Relaxed structures from a DFT study of the etch step (*O)3SiCl + Cl2(g) → (*O)2SiCl2 + *OCl (Cl2 breaking the Si-O back bond) on amorphous SiO2 with 4.1 OH per nm²

They can include metastable forms, forms that only their symmetry keeps from distorting, and reference structures, such as a clean host or a free molecule. Many lattices were held, and may come from another functional. Learned potentials proposed many of the starting structures, and made any amorphous part.

A slab (1 Cl, 11 H, 59 O and 29 Si atoms), relaxed in r2SCAN+rVV10 with the first 34 atoms held:
100
Lattice="12.0481 0 0 -0.1842 12.0409 0 0 0 22.5" pbc="T T F"
H 6.495 8.504 6
H 1.397 2.37 6.221
H 5.891 4.253 6.189
H 11.44 11.547 6.236
O 0.269 11.591 6.618
O 0.771 2.226 6.933
O 8.161 3.645 7.092
H 10.633 4.226 7.212
Si 6.606 3.958 7.436
Si 6.571 8.685 7.449
Si 0.771 0.764 7.654
O 7.192 10.182 7.744
H 2.94 4.14 7.884
Si 9.444 3.98 8.027
O 5.941 2.668 8.148
O 7.549 7.546 8.092
O 5.076 8.57 8.086
O 2.237 0.405 8.21
O 6.488 5.182 8.481
O 9.145 0.083 8.704
O 11.695 0.874 8.784
O 9.067 5.368 8.81
O 3.884 10.753 8.875
O 9.703 2.679 8.951
Si 7.654 6.183 8.968
Si 7.948 10.878 9.001
Si 3.326 0.06 9.347
Si 10.2 1.178 9.301
Si 4.285 9.267 9.312
O 8.806 9.659 9.647
O 2.968 8.441 9.835
O 6.863 11.426 10.101
O 5.329 9.28 10.562
O 2.308 11.819 10.685
Si 3.011 4.294 9.328
O 3.009 5.891 9.455
O 4.472 1.163 9.659
Si 5.362 2.516 9.668
O 4.38 3.747 9.99
O 1.8 3.592 10.149
O 7.3 6.466 10.513
Si 2.857 7.019 10.568
O 6.524 2.62 10.807
O 10.337 1.099 10.905
Si 9.187 9.475 11.218
O 1.413 6.793 11.276
O 11.721 3.285 11.546
O 10.666 10.019 11.498
O 4.142 7.023 11.572
Si 1.292 3.311 11.665
O 9.002 7.965 11.738
Si 7.09 11.49 11.706
O 9.024 3.172 11.781
Si 10.443 2.371 11.919
Si 4.974 8.392 11.915
Si 7.59 2.438 12.019
Si 7.665 7.067 11.958
Si 2.004 0.284 12.139
O 7.936 0.86 12.074
O 8.16 10.355 12.108
O 1.948 1.918 12.215
O 0.321 11.802 12.368
O 6.408 7.952 12.527
O 1.7 4.572 12.639
Si 1.18 6.119 12.736
O 5.836 11.295 12.706
Si 11.408 10.6 12.81
O 3.974 9.238 12.861
O 7.987 5.909 13.014
O 11.716 6.135 13.333
O 0.215 9.337 13.35
O 2.755 11.612 13.261
O 10.74 1.831 13.402
O 7.064 2.782 13.518
O 1.947 7.174 13.726
O 10.343 11.241 13.881
Si 3.366 10.271 13.954
H 7.922 10.234 14.278
Si 1.146 8.466 14.353
Si 5.947 11.27 14.361
Si 10.297 0.722 14.478
Si 8.49 5.758 14.549
O 9.12 4.272 14.7
O 8.751 1.034 14.841
O 9.686 6.848 14.84
O 6.206 0.742 14.893
Si 7.357 1.871 14.852
Si 11.258 6.519 14.868
O 2.268 9.497 14.877
O 7.153 10.314 14.855
O 4.561 10.687 14.939
H 9.83 4.187 15.352
O 0.101 7.786 15.402
O 7.274 6.012 15.582
H 6.863 6.881 15.59
O 11.251 0.945 15.767
O 11.454 5.249 15.874
H 0.281 5.017 16.193
H 11.218 0.31 16.485
Cl 7.138 2.911 16.564

A slab (1 Cl, 11 H, 59 O and 29 Si atoms), relaxed in r2SCAN+rVV10 with the first 34 atoms held:
100
Lattice="12.0481 0 0 -0.1842 12.0409 0 0 0 27.5" pbc="T T F"
H 6.495 8.504 6
H 1.397 2.37 6.221
H 5.891 4.253 6.189
H 11.44 11.547 6.235
O 0.269 11.591 6.618
O 0.771 2.226 6.933
O 8.161 3.645 7.092
H 10.633 4.226 7.212
Si 6.606 3.958 7.436
Si 6.571 8.685 7.449
Si 0.771 0.764 7.654
O 7.192 10.182 7.743
H 2.94 4.14 7.884
Si 9.444 3.98 8.027
O 5.941 2.668 8.148
O 7.549 7.546 8.092
O 5.076 8.57 8.086
O 2.237 0.405 8.21
O 6.488 5.182 8.481
O 9.145 0.083 8.704
O 11.695 0.874 8.784
O 9.067 5.368 8.81
O 3.884 10.753 8.875
O 9.703 2.679 8.951
Si 7.654 6.183 8.968
Si 7.948 10.878 9
Si 3.326 0.06 9.347
Si 10.2 1.178 9.301
Si 4.285 9.267 9.312
O 8.806 9.659 9.647
O 2.968 8.441 9.835
O 6.863 11.426 10.101
O 5.329 9.28 10.562
O 2.308 11.819 10.685
Si 3.011 4.294 9.329
O 3.008 5.891 9.456
O 4.472 1.163 9.659
Si 5.362 2.516 9.667
O 4.38 3.747 9.99
O 1.801 3.593 10.151
O 7.3 6.468 10.512
Si 2.857 7.02 10.57
O 6.525 2.619 10.806
O 10.337 1.099 10.905
Si 9.188 9.476 11.218
O 1.413 6.795 11.278
O 11.722 3.284 11.547
O 10.666 10.022 11.497
O 4.141 7.024 11.574
Si 1.292 3.312 11.667
O 9.004 7.967 11.738
Si 7.089 11.489 11.706
O 9.024 3.171 11.78
Si 10.443 2.371 11.919
Si 4.974 8.392 11.917
Si 7.59 2.438 12.018
Si 7.667 7.068 11.958
Si 2.005 0.286 12.139
O 7.935 0.859 12.075
O 8.16 10.355 12.109
O 1.951 1.92 12.216
O 0.321 11.807 12.369
O 6.409 7.952 12.527
O 1.699 4.574 12.641
Si 1.178 6.122 12.738
O 5.835 11.293 12.705
Si 11.408 10.604 12.809
O 3.974 9.238 12.862
O 7.991 5.909 13.012
O 11.714 6.139 13.333
O 0.217 9.342 13.347
O 2.755 11.612 13.26
O 10.74 1.832 13.403
O 7.065 2.783 13.517
O 1.945 7.177 13.727
O 10.343 11.245 13.882
Si 3.366 10.272 13.955
H 7.923 10.235 14.281
Si 1.144 8.47 14.353
Si 5.947 11.269 14.36
Si 10.297 0.725 14.48
Si 8.49 5.758 14.548
O 9.119 4.272 14.703
O 8.752 1.039 14.845
O 9.684 6.849 14.841
O 6.208 0.741 14.889
Si 7.356 1.873 14.852
Si 11.257 6.523 14.868
O 2.268 9.499 14.878
O 7.151 10.312 14.855
O 4.561 10.689 14.94
H 9.835 4.191 15.35
O 0.096 7.793 15.4
O 7.27 6.01 15.576
H 6.85 6.874 15.574
O 11.252 0.949 15.768
O 11.454 5.253 15.873
H 0.282 5.017 16.186
H 11.195 0.335 16.503
Cl 7.124 2.913 16.561

A slab (3 Cl, 11 H, 59 O and 29 Si atoms), relaxed in r2SCAN+rVV10 with the first 34 atoms held:
102
Lattice="12.0481 0 0 -0.1842 12.0409 0 0 0 27.5" pbc="T T F"
H 6.495 8.504 6
H 1.397 2.37 6.221
H 5.891 4.253 6.189
H 11.44 11.547 6.235
O 0.269 11.591 6.618
O 0.771 2.226 6.933
O 8.161 3.645 7.092
H 10.633 4.226 7.212
Si 6.606 3.958 7.436
Si 6.571 8.685 7.449
Si 0.771 0.764 7.654
O 7.192 10.182 7.743
H 2.94 4.14 7.884
Si 9.444 3.98 8.027
O 5.941 2.668 8.148
O 7.549 7.546 8.092
O 5.076 8.57 8.086
O 2.237 0.405 8.21
O 6.488 5.182 8.481
O 9.145 0.083 8.704
O 11.695 0.874 8.784
O 9.067 5.368 8.81
O 3.884 10.753 8.875
O 9.703 2.679 8.951
Si 7.654 6.183 8.968
Si 7.948 10.878 9
Si 3.326 0.06 9.347
Si 10.2 1.178 9.301
Si 4.285 9.267 9.312
O 8.806 9.659 9.647
O 2.968 8.441 9.835
O 6.863 11.426 10.101
O 5.329 9.28 10.562
O 2.308 11.819 10.685
Si 3.01 4.295 9.325
O 3.018 5.892 9.449
O 4.473 1.161 9.658
Si 5.359 2.516 9.665
O 4.376 3.745 9.991
O 1.793 3.597 10.139
O 7.303 6.469 10.513
Si 2.859 7.018 10.564
O 6.524 2.617 10.801
O 10.334 1.102 10.906
Si 9.188 9.481 11.22
O 1.41 6.79 11.26
O 11.721 3.285 11.542
O 10.659 10.04 11.51
O 4.142 7.022 11.57
Si 1.292 3.314 11.657
O 9.005 7.971 11.74
Si 7.085 11.491 11.706
O 9.018 3.175 11.779
Si 10.439 2.378 11.913
Si 4.972 8.391 11.916
Si 7.583 2.439 12.016
Si 7.669 7.069 11.959
Si 2.006 0.287 12.139
O 7.93 0.861 12.081
O 8.155 10.357 12.111
O 1.956 1.922 12.196
O 0.321 11.813 12.382
O 6.408 7.951 12.528
O 1.702 4.577 12.625
Si 1.178 6.122 12.723
O 5.829 11.29 12.702
Si 11.4 10.617 12.825
O 3.972 9.239 12.859
O 7.999 5.911 13.013
O 11.715 6.123 13.32
O 2.756 11.613 13.259
O 10.728 1.849 13.402
O 0.19 9.348 13.373
O 7.048 2.79 13.511
O 1.939 7.185 13.706
O 10.337 11.272 13.895
Si 3.359 10.268 13.955
H 7.901 10.208 14.254
Si 1.132 8.462 14.357
Si 5.939 11.266 14.357
Si 10.275 0.751 14.482
Si 8.479 5.756 14.557
O 9.073 4.258 14.739
O 6.198 0.739 14.881
O 8.738 1.066 14.866
Si 7.33 1.886 14.852
Si 11.267 6.483 14.864
O 9.694 6.819 14.862
O 2.257 9.495 14.873
O 7.15 10.317 14.851
O 4.556 10.684 14.94
Cl 3.395 3.281 15.291
H 9.844 4.208 15.326
O 0.098 7.757 15.398
Cl 1.583 2.46 15.508
H 6.817 6.897 15.518
O 7.244 6.037 15.561
O 11.236 1.005 15.769
O 11.462 5.188 15.836
H 0.243 4.696 15.857
H 11.099 0.499 16.573
Cl 7.042 2.931 16.55

A slab (3 Cl, 11 H, 59 O and 29 Si atoms), relaxed in r2SCAN+rVV10 with the first 34 atoms held:
102
Lattice="12.0481 0 0 -0.1842 12.0409 0 0 0 27.5" pbc="T T F"
H 6.495 8.504 6
H 1.397 2.37 6.221
H 5.891 4.253 6.189
H 11.44 11.547 6.235
O 0.269 11.591 6.618
O 0.771 2.226 6.933
O 8.161 3.645 7.092
H 10.633 4.226 7.212
Si 6.606 3.958 7.436
Si 6.571 8.685 7.449
Si 0.771 0.764 7.654
O 7.192 10.182 7.743
H 2.94 4.14 7.884
Si 9.444 3.98 8.027
O 5.941 2.668 8.148
O 7.549 7.546 8.092
O 5.076 8.57 8.086
O 2.237 0.405 8.21
O 6.488 5.182 8.481
O 9.145 0.083 8.704
O 11.695 0.874 8.784
O 9.067 5.368 8.81
O 3.884 10.753 8.875
O 9.703 2.679 8.951
Si 7.654 6.183 8.968
Si 7.948 10.878 9
Si 3.326 0.06 9.347
Si 10.2 1.178 9.301
Si 4.285 9.267 9.312
O 8.806 9.659 9.647
O 2.968 8.441 9.835
O 6.863 11.426 10.101
O 5.329 9.28 10.562
O 2.308 11.819 10.685
Si 3.035 4.29 9.325
O 3.011 5.888 9.44
Si 5.368 2.51 9.647
O 4.466 1.164 9.665
O 4.402 3.749 9.998
O 1.835 3.572 10.143
O 7.343 6.442 10.524
O 6.625 2.59 10.646
Si 2.845 7.011 10.556
O 10.308 1.064 10.908
Si 9.208 9.505 11.213
O 1.396 6.773 11.253
O 11.75 3.244 11.477
O 10.693 10.038 11.485
O 4.128 7.005 11.56
Si 1.313 3.292 11.651
Si 7.101 11.536 11.738
O 9.075 3.174 11.752
O 8.996 8.01 11.761
Si 10.47 2.355 11.893
Si 4.968 8.367 11.897
Si 7.581 2.542 11.955
Si 7.689 7.057 11.965
O 8.226 10.438 12.102
Si 2.042 0.277 12.152
O 7.8 0.949 12.181
O 1.977 1.91 12.226
O 0.371 11.776 12.409
O 6.406 7.929 12.482
O 1.686 4.559 12.63
Si 1.158 6.106 12.719
O 3.977 9.225 12.843
Si 11.418 10.595 12.817
O 5.951 11.226 12.861
O 8.035 5.958 13.069
O 6.97 3.311 13.223
O 11.698 6.109 13.328
O 2.812 11.611 13.265
O 10.825 1.843 13.374
O 0.153 9.299 13.38
O 1.933 7.168 13.691
O 10.382 11.283 13.89
H 7.688 9.409 14.001
Si 3.367 10.241 13.951
Si 1.12 8.431 14.354
Si 10.38 0.765 14.48
Si 6.064 10.808 14.456
Cl 5.929 2.545 14.578
Si 8.319 5.976 14.677
O 6.996 9.495 14.669
O 8.865 1.246 14.822
O 2.231 9.492 14.848
Si 11.233 6.474 14.87
O 9.683 6.873 14.881
O 4.563 10.566 14.971
O 8.589 4.474 15.224
H 6.885 7.574 15.3
O 0.116 7.713 15.413
O 7.093 6.645 15.476
O 6.64 11.93 15.459
Si 7.476 1.324 15.589
H 9.419 4.369 15.708
O 11.366 5.171 15.837
O 11.21 0.933 15.854
H 11.964 0.367 16.028
H 0.173 4.771 16.018
Cl 4.513 1.801 16.206
Cl 7.69 2.044 17.43

A slab (3 Cl, 11 H, 59 O and 29 Si atoms), relaxed in r2SCAN+rVV10 with the first 34 atoms held:
102
Lattice="12.0481 0 0 -0.1842 12.0409 0 0 0 27.5" pbc="T T F"
H 6.495 8.504 6
H 1.397 2.37 6.221
H 5.891 4.253 6.189
H 11.44 11.547 6.235
O 0.269 11.591 6.618
O 0.771 2.226 6.933
O 8.161 3.645 7.092
H 10.633 4.226 7.212
Si 6.606 3.958 7.436
Si 6.571 8.685 7.449
Si 0.771 0.764 7.654
O 7.192 10.182 7.743
H 2.94 4.14 7.884
Si 9.444 3.98 8.027
O 5.941 2.668 8.148
O 7.549 7.546 8.092
O 5.076 8.57 8.086
O 2.237 0.405 8.21
O 6.488 5.182 8.481
O 9.145 0.083 8.704
O 11.695 0.874 8.784
O 9.067 5.368 8.81
O 3.884 10.753 8.875
O 9.703 2.679 8.951
Si 7.654 6.183 8.968
Si 7.948 10.878 9
Si 3.326 0.06 9.347
Si 10.2 1.178 9.301
Si 4.285 9.267 9.312
O 8.806 9.659 9.647
O 2.968 8.441 9.835
O 6.863 11.426 10.101
O 5.329 9.28 10.562
O 2.308 11.819 10.685
Si 3.033 4.288 9.326
O 3.004 5.886 9.444
Si 5.369 2.512 9.647
O 4.466 1.165 9.667
O 4.401 3.75 9.997
O 1.834 3.565 10.142
O 7.343 6.442 10.523
O 6.629 2.598 10.644
Si 2.843 7.012 10.558
O 10.305 1.062 10.908
Si 9.209 9.504 11.212
O 1.396 6.778 11.261
O 11.749 3.243 11.477
O 10.697 10.029 11.483
O 4.128 7.006 11.56
Si 1.312 3.289 11.65
Si 7.101 11.533 11.738
O 9.074 3.168 11.765
O 8.993 8.01 11.762
Si 10.471 2.351 11.896
Si 4.968 8.367 11.897
Si 7.577 2.542 11.959
Si 7.688 7.056 11.964
O 8.234 10.444 12.101
Si 2.041 0.275 12.152
O 7.788 0.949 12.183
O 1.974 1.908 12.228
O 0.373 11.769 12.405
O 6.405 7.926 12.483
O 1.688 4.557 12.626
Si 1.161 6.103 12.724
O 3.978 9.224 12.846
Si 11.425 10.585 12.814
O 5.955 11.211 12.862
O 8.035 5.953 13.064
O 6.953 3.311 13.222
O 11.701 6.107 13.333
O 2.813 11.611 13.265
O 10.839 1.831 13.371
O 0.165 9.29 13.37
O 1.938 7.16 13.701
O 10.392 11.269 13.892
H 7.691 9.385 14.033
Si 3.367 10.242 13.952
Si 1.125 8.427 14.356
Si 10.392 0.754 14.477
Si 6.067 10.796 14.458
Cl 5.95 2.544 14.603
Si 8.327 5.954 14.669
O 6.98 9.472 14.679
O 8.876 1.236 14.81
O 2.233 9.491 14.85
Si 11.235 6.474 14.874
O 9.682 6.865 14.879
O 4.563 10.572 14.972
O 8.618 4.45 15.198
H 6.868 7.523 15.309
O 0.114 7.718 15.414
O 7.096 6.598 15.483
O 6.658 11.915 15.454
Si 7.495 1.308 15.592
H 9.445 4.353 15.691
O 11.372 5.175 15.847
O 11.223 0.923 15.851
H 11.957 0.336 16.041
H 0.185 4.806 16.059
Cl 4.565 1.797 16.259
Cl 7.744 2.006 17.439

A slab (3 Cl, 11 H, 59 O and 29 Si atoms), relaxed in r2SCAN+rVV10 with the first 34 atoms held:
102
Lattice="12.0481 0 0 -0.1842 12.0409 0 0 0 27.5" pbc="T T F"
H 6.495 8.504 6
H 1.397 2.37 6.221
H 5.891 4.253 6.189
H 11.44 11.547 6.235
O 0.269 11.591 6.618
O 0.771 2.226 6.933
O 8.161 3.645 7.092
H 10.633 4.226 7.212
Si 6.606 3.958 7.436
Si 6.571 8.685 7.449
Si 0.771 0.764 7.654
O 7.192 10.182 7.743
H 2.94 4.14 7.884
Si 9.444 3.98 8.027
O 5.941 2.668 8.148
O 7.549 7.546 8.092
O 5.076 8.57 8.086
O 2.237 0.405 8.21
O 6.488 5.182 8.481
O 9.145 0.083 8.704
O 11.695 0.874 8.784
O 9.067 5.368 8.81
O 3.884 10.753 8.875
O 9.703 2.679 8.951
Si 7.654 6.183 8.968
Si 7.948 10.878 9
Si 3.326 0.06 9.347
Si 10.2 1.178 9.301
Si 4.285 9.267 9.312
O 8.806 9.659 9.647
O 2.968 8.441 9.835
O 6.863 11.426 10.101
O 5.329 9.28 10.562
O 2.308 11.819 10.685
Si 2.93 4.266 9.357
O 2.948 5.865 9.495
Si 5.337 2.522 9.63
O 4.485 1.146 9.666
O 4.3 3.695 10.008
O 1.69 3.593 10.198
O 6.659 2.688 10.547
O 7.376 6.47 10.525
Si 2.852 7.023 10.588
O 10.219 1.047 10.908
Si 9.304 9.55 11.19
O 1.443 6.808 11.361
O 10.871 9.849 11.383
O 4.147 7.031 11.571
Si 1.245 3.259 11.738
Si 7.172 11.524 11.722
O 11.68 3.06 11.807
O 8.97 8.104 11.797
Si 7.44 2.555 11.948
Si 4.99 8.39 11.91
O 8.976 3.093 11.98
Si 7.706 7.104 11.966
O 8.526 10.701 12.017
Si 10.337 2.182 12.067
Si 2.063 0.29 12.151
O 7.536 0.984 12.247
O 2.023 1.915 12.244
O 0.373 11.788 12.299
O 6.409 7.924 12.501
O 1.638 4.539 12.685
Si 11.682 10.403 12.661
Si 1.211 6.106 12.806
O 6.119 10.914 12.797
O 4.027 9.239 12.895
O 6.401 3.348 12.95
O 8.091 5.989 13.047
O 0.689 9.239 13.037
O 2.833 11.635 13.269
O 11.739 6.219 13.377
O 10.407 1.435 13.491
O 2.06 7.056 13.847
O 10.729 10.839 13.914
Si 3.485 10.323 13.973
Si 1.35 8.465 14.305
Si 6.25 10.725 14.42
Si 10.877 0.313 14.545
Cl 6.409 2.885 14.574
Si 8.458 6.001 14.632
Si 11.274 6.717 14.875
O 9.706 7.063 14.852
O 6.896 9.295 14.858
O 2.413 9.52 14.916
O 4.714 10.771 14.925
O 8.962 4.52 15.031
H 7.846 9.276 15.023
O 0.288 0.767 15.093
O 7.139 11.892 15.099
H 6.784 7.316 15.308
O 0.134 8.018 15.29
O 7.199 6.468 15.524
H 9.707 4.466 15.642
O 9.833 0.287 15.781
H 0.633 0.338 15.88
O 11.472 5.525 15.972
H 0.311 5.284 16.249
Si 8.334 0.136 16.322
Cl 7.771 1.814 17.297
Cl 8.118 10.63 17.639

A slab (3 Cl, 11 H, 59 O and 29 Si atoms), relaxed in r2SCAN+rVV10 with the first 34 atoms held:
102
Lattice="12.0481 0 0 -0.1842 12.0409 0 0 0 27.5" pbc="T T F"
H 6.495 8.504 6
H 1.397 2.37 6.221
H 5.891 4.253 6.189
H 11.44 11.547 6.235
O 0.269 11.591 6.618
O 0.771 2.226 6.933
O 8.161 3.645 7.092
H 10.633 4.226 7.212
Si 6.606 3.958 7.436
Si 6.571 8.685 7.449
Si 0.771 0.764 7.654
O 7.192 10.182 7.743
H 2.94 4.14 7.884
Si 9.444 3.98 8.027
O 5.941 2.668 8.148
O 7.549 7.546 8.092
O 5.076 8.57 8.086
O 2.237 0.405 8.21
O 6.488 5.182 8.481
O 9.145 0.083 8.704
O 11.695 0.874 8.784
O 9.067 5.368 8.81
O 3.884 10.753 8.875
O 9.703 2.679 8.951
Si 7.654 6.183 8.968
Si 7.948 10.878 9
Si 3.326 0.06 9.347
Si 10.2 1.178 9.301
Si 4.285 9.267 9.312
O 8.806 9.659 9.647
O 2.968 8.441 9.835
O 6.863 11.426 10.101
O 5.329 9.28 10.562
O 2.308 11.819 10.685
Si 3.013 4.296 9.326
O 3.025 5.893 9.447
O 4.473 1.161 9.657
Si 5.36 2.514 9.665
O 4.377 3.743 9.992
O 1.795 3.601 10.142
O 7.304 6.467 10.514
Si 2.861 7.017 10.562
O 6.526 2.617 10.8
O 10.334 1.101 10.906
Si 9.187 9.481 11.22
O 1.41 6.787 11.254
O 11.721 3.286 11.541
O 10.659 10.036 11.511
O 4.141 7.023 11.572
Si 1.293 3.314 11.658
O 9.005 7.971 11.739
Si 7.084 11.491 11.707
O 9.019 3.175 11.777
Si 10.44 2.378 11.912
Si 4.973 8.392 11.917
Si 7.584 2.441 12.016
Si 7.67 7.069 11.96
Si 2.004 0.286 12.139
O 7.928 0.862 12.086
O 8.155 10.357 12.11
O 1.954 1.921 12.197
O 0.32 11.811 12.381
O 6.408 7.949 12.528
O 1.701 4.577 12.629
Si 1.177 6.124 12.718
O 5.827 11.291 12.7
Si 11.395 10.619 12.827
O 3.974 9.236 12.864
O 8.001 5.913 13.015
O 11.711 6.126 13.31
O 2.753 11.61 13.259
O 10.729 1.849 13.402
O 0.181 9.351 13.385
O 7.048 2.8 13.508
O 1.934 7.19 13.7
O 10.327 11.28 13.888
Si 3.358 10.267 13.957
H 7.915 10.246 14.276
Si 1.128 8.463 14.36
Si 5.935 11.276 14.356
Si 10.266 0.755 14.481
Si 8.482 5.749 14.558
O 9.079 4.251 14.737
O 6.187 0.753 14.87
O 8.73 1.075 14.869
Si 7.323 1.896 14.85
Si 11.27 6.475 14.859
O 9.697 6.809 14.869
O 2.257 9.492 14.875
O 7.152 10.339 14.857
O 4.554 10.688 14.939
Cl 3.382 3.195 15.328
H 9.86 4.208 15.311
O 0.101 7.747 15.4
Cl 1.56 2.393 15.534
H 6.779 6.857 15.493
O 7.247 6.021 15.563
O 11.222 0.992 15.776
H 0.243 4.656 15.793
O 11.475 5.169 15.816
H 10.959 0.634 16.627
Cl 7.036 2.933 16.552

A slab (3 Cl, 11 H, 59 O and 29 Si atoms), relaxed in r2SCAN+rVV10 with the first 34 atoms held:
102
Lattice="12.0481 0 0 -0.1842 12.0409 0 0 0 27.5" pbc="T T F"
H 6.495 8.504 6
H 1.397 2.37 6.221
H 5.891 4.253 6.189
H 11.44 11.547 6.235
O 0.269 11.591 6.618
O 0.771 2.226 6.933
O 8.161 3.645 7.092
H 10.633 4.226 7.212
Si 6.606 3.958 7.436
Si 6.571 8.685 7.449
Si 0.771 0.764 7.654
O 7.192 10.182 7.743
H 2.94 4.14 7.884
Si 9.444 3.98 8.027
O 5.941 2.668 8.148
O 7.549 7.546 8.092
O 5.076 8.57 8.086
O 2.237 0.405 8.21
O 6.488 5.182 8.481
O 9.145 0.083 8.704
O 11.695 0.874 8.784
O 9.067 5.368 8.81
O 3.884 10.753 8.875
O 9.703 2.679 8.951
Si 7.654 6.183 8.968
Si 7.948 10.878 9
Si 3.326 0.06 9.347
Si 10.2 1.178 9.301
Si 4.285 9.267 9.312
O 8.806 9.659 9.647
O 2.968 8.441 9.835
O 6.863 11.426 10.101
O 5.329 9.28 10.562
O 2.308 11.819 10.685
Si 3.008 4.292 9.329
O 2.995 5.889 9.452
O 4.474 1.165 9.662
Si 5.363 2.52 9.674
O 4.383 3.753 9.989
O 1.804 3.575 10.15
O 7.307 6.432 10.527
Si 2.851 7.016 10.569
O 6.51 2.628 10.844
O 10.318 1.084 10.906
Si 9.214 9.472 11.209
O 1.414 6.79 11.285
O 11.726 3.256 11.544
O 10.7 9.993 11.488
O 4.148 7.013 11.559
Si 1.297 3.301 11.67
O 9 7.963 11.707
Si 7.102 11.465 11.702
O 9.026 3.164 11.789
Si 10.445 2.353 11.919
Si 4.955 8.394 11.905
Si 7.592 2.437 12.043
Si 7.65 7.091 11.955
Si 2.016 0.277 12.148
O 7.892 0.852 12.113
O 8.211 10.376 12.101
O 1.956 1.91 12.221
O 0.339 11.783 12.386
O 6.405 8.006 12.495
O 1.699 4.566 12.632
Si 1.181 6.113 12.75
O 5.852 11.198 12.689
O 3.928 9.227 12.831
Si 11.427 10.57 12.813
O 7.934 6.03 13.128
O 11.718 6.144 13.335
O 2.779 11.614 13.269
O 10.709 1.822 13.409
O 0.223 9.309 13.363
O 7.161 2.777 13.59
O 1.967 7.165 13.724
O 10.349 11.222 13.865
Si 3.355 10.249 13.95
Si 5.961 11.161 14.333
Si 1.163 8.441 14.367
H 8.031 10.297 14.442
Si 10.345 0.692 14.493
Si 8.279 6.398 14.688
O 9.716 7.161 14.693
O 6.239 0.641 14.836
Si 7.385 1.757 14.849
Si 11.205 6.557 14.849
O 7.159 10.188 14.845
O 8.792 0.965 14.903
O 2.265 9.494 14.888
O 4.583 10.6 14.927
H 7.033 8.219 15.201
O 7.132 7.274 15.395
O 0.138 7.752 15.424
O 8.546 5.028 15.507
O 11.333 0.922 15.743
H 7.818 4.532 15.901
O 11.293 5.313 15.863
H 10.452 4.852 15.995
H 11.178 0.422 16.55
Cl 7.06 2.713 16.623
Cl 10.674 9.49 16.855
Cl 9.535 10.849 17.79

A slab (3 Cl, 11 H, 59 O and 29 Si atoms), relaxed in r2SCAN+rVV10 with the first 34 atoms held:
102
Lattice="12.0481 0 0 -0.1842 12.0409 0 0 0 27.5" pbc="T T F"
H 6.495 8.504 6
H 1.397 2.37 6.221
H 5.891 4.253 6.189
H 11.44 11.547 6.235
O 0.269 11.591 6.618
O 0.771 2.226 6.933
O 8.161 3.645 7.092
H 10.633 4.226 7.212
Si 6.606 3.958 7.436
Si 6.571 8.685 7.449
Si 0.771 0.764 7.654
O 7.192 10.182 7.743
H 2.94 4.14 7.884
Si 9.444 3.98 8.027
O 5.941 2.668 8.148
O 7.549 7.546 8.092
O 5.076 8.57 8.086
O 2.237 0.405 8.21
O 6.488 5.182 8.481
O 9.145 0.083 8.704
O 11.695 0.874 8.784
O 9.067 5.368 8.81
O 3.884 10.753 8.875
O 9.703 2.679 8.951
Si 7.654 6.183 8.968
Si 7.948 10.878 9
Si 3.326 0.06 9.347
Si 10.2 1.178 9.301
Si 4.285 9.267 9.312
O 8.806 9.659 9.647
O 2.968 8.441 9.835
O 6.863 11.426 10.101
O 5.329 9.28 10.562
O 2.308 11.819 10.685
Si 3.016 4.301 9.326
O 3.041 5.898 9.444
O 4.474 1.159 9.657
Si 5.36 2.513 9.664
O 4.374 3.738 9.994
O 1.793 3.626 10.154
O 7.304 6.468 10.513
Si 2.87 7.017 10.564
O 6.527 2.616 10.798
O 10.332 1.096 10.905
Si 9.188 9.476 11.219
O 1.421 6.768 11.257
O 10.663 10.03 11.497
O 11.72 3.277 11.555
O 4.144 7.026 11.579
Si 1.288 3.313 11.662
O 9.008 7.967 11.74
Si 7.085 11.489 11.707
O 9.024 3.17 11.771
Si 10.439 2.363 11.925
Si 4.978 8.396 11.922
Si 7.588 2.444 12.009
Si 7.67 7.067 11.961
Si 2.003 0.286 12.137
O 7.923 0.863 12.096
O 8.154 10.352 12.108
O 1.959 1.924 12.2
O 0.315 11.82 12.361
O 6.417 7.959 12.522
O 1.694 4.57 12.658
Si 1.172 6.129 12.727
O 5.825 11.292 12.698
Si 11.402 10.618 12.81
O 3.978 9.243 12.865
O 8 5.901 13.005
O 11.704 6.14 13.31
O 0.214 9.359 13.348
O 2.747 11.613 13.261
O 10.72 1.827 13.41
O 7.054 2.816 13.503
O 1.933 7.188 13.71
O 10.335 11.264 13.869
Si 3.363 10.274 13.959
H 7.825 10.095 14.205
Si 1.133 8.477 14.354
Si 5.941 11.288 14.354
Si 10.276 0.718 14.499
Si 8.5 5.715 14.538
O 9.153 4.225 14.665
Si 7.337 1.896 14.829
O 6.19 0.77 14.867
O 8.752 1.115 14.893
Si 11.255 6.509 14.855
O 9.678 6.81 14.858
O 2.267 9.495 14.878
O 7.191 10.41 14.859
O 4.556 10.711 14.937
Cl 2.162 3.407 15.199
H 9.951 4.202 15.216
O 0.082 7.784 15.385
O 7.281 6.009 15.549
O 11.219 0.778 15.809
H 0.315 4.806 15.843
O 11.487 5.212 15.823
H 6.845 5.244 15.937
H 11.001 1.392 16.513
Cl 7.024 2.947 16.547
Cl 2.324 2.499 16.971
